Relaxed surfaces of HgTe4Hf10Be4Si8Ta2 (P2/m)

Miller indices refer to the conventional cell with roughly a = 7.3 Å, b = 3.7 Å, c = 20.5 Å, beta = 95.1°. A slab's termination, or an adsorbate's site, needn't be the most stable one. Unless it was free, the lattice is the bulk crystal's, which may come from another functional.

A (110) slab (16 Be, 40 Hf, 4 Hg, 32 Si, 8 Ta and 16 Te atoms), relaxed in r2SCAN+rVV10 with the first 41 atoms held:
116
Lattice="8.2174 0 0 -1.6404 20.4723 0 0 0 27.9647" pbc="T T F"
Te 2.481 17.816 11.643
Te 4.132 2.331 11.846
Be 4.161 4.716 11.956
Si -0.002 5.92 11.976
Hf 0.023 8.617 12.096
Si 4.141 10.84 12.189
Ta 4.138 13.505 12.294
Hf 0.028 16.201 12.401
Hf 1.68 3.881 12.731
Ta 5.788 6.577 12.837
Si 5.785 9.242 12.942
Hf 1.686 11.466 13.035
Si 1.711 14.162 13.155
Be 5.765 15.366 13.175
Te 5.794 17.751 13.285
Te 7.445 2.266 13.488
Be 7.415 4.652 13.568
Si 3.361 5.856 13.644
Hf 3.335 8.56 13.738
Si -0.785 10.741 13.819
Hf -0.783 13.424 13.927
Hf 3.327 16.186 14.038
Hg 3.331 20.212 14.2
Hf 4.976 3.766 14.362
Hf 0.869 6.528 14.473
Si 0.871 9.211 14.58
Hf 4.968 11.392 14.662
Si 4.942 14.096 14.756
Be 0.888 15.3 14.832
Te 0.858 17.686 14.912
Te 2.509 2.201 15.115
Be 2.538 4.586 15.224
Si 6.592 5.79 15.245
Hf 6.617 8.486 15.365
Si 2.518 10.71 15.458
Ta 2.515 13.375 15.563
Hf 6.623 16.071 15.669
Hf 0.057 3.751 15.999
Ta 4.165 6.447 16.106
Si 4.162 9.112 16.211
Hf 0.063 11.336 16.304
Hg 6.278 20.423 7.56
Hf 6.389 16.128 7.753
Si 3.975 9.578 7.921
Te 3.832 17.487 7.861
Hf -0.188 4.273 8.095
Hf 4.103 6.981 8.16
Si 0.004 14.329 8.162
Be 4.105 15.174 8.156
Te 5.572 2.733 8.284
Hf -0.026 11.665 8.274
Be 5.71 5.066 8.62
Si 1.618 6.128 8.563
Si 5.669 11.092 8.621
Hf 1.651 8.788 8.934
Ta 5.807 13.662 9.192
Hf 1.622 16.211 9.275
Si 7.323 9.332 9.378
Hf 3.305 4.159 9.527
Ta 7.421 6.646 9.642
Hf 3.283 11.506 9.786
Si 3.258 14.165 9.818
Te -0.808 17.843 9.804
Te 0.898 2.431 9.992
Be -0.798 15.426 9.975
Be 0.875 4.82 10.327
Si 4.986 6.046 10.43
Hf 4.92 8.735 10.478
Si 0.798 10.822 10.558
Hg 4.843 20.332 10.569
Hf 0.806 13.523 10.68
Hf 4.915 16.228 10.691
Hf 6.591 3.922 11.013
Hf 2.488 6.67 11.211
Hf 6.557 11.468 11.327
Si 2.478 9.336 11.354
Si 6.566 14.199 11.547
Be 2.53 15.389 11.545
Si 0.069 14.063 16.418
Be 4.129 15.222 16.453
Te 4.152 17.607 16.562
Te 5.808 2.176 16.79
Be 5.767 4.58 16.887
Si 1.711 5.714 16.862
Si 5.812 10.611 17.043
Hf 1.733 8.445 17.062
Hf 5.795 13.27 17.174
Hf 1.716 16.085 17.355
Hf 3.392 3.642 17.62
Hf 7.469 6.422 17.735
Hg 1.802 20.078 17.686
Si 7.483 9.105 17.845
Hf 3.352 11.248 17.925
Si 3.275 13.945 17.995
Be -0.609 15.128 18.322
Te -0.822 17.461 18.261
Te 0.841 2.145 18.449
Si 4.925 5.729 18.613
Hf 4.996 8.422 18.627
Ta 0.899 13.117 18.637
Be 1.121 4.474 18.68
Hf 4.971 15.824 18.871
Si 0.939 10.573 19.011
Ta 2.499 6.502 19.109
Hf 6.729 3.756 19.197
Hf 6.619 11.17 19.454
Be 2.169 14.892 19.747
Si 2.604 8.978 19.753
Si 6.691 13.791 19.8
Be 3.366 4.56 20.126
Hf 0.079 8.247 20.145
Te 2.737 17.124 20.08
Hf 4.16 13.049 20.249
Si 0.232 5.643 20.274
Te 4.418 2.516 20.385
Si 4.319 10.431 20.466
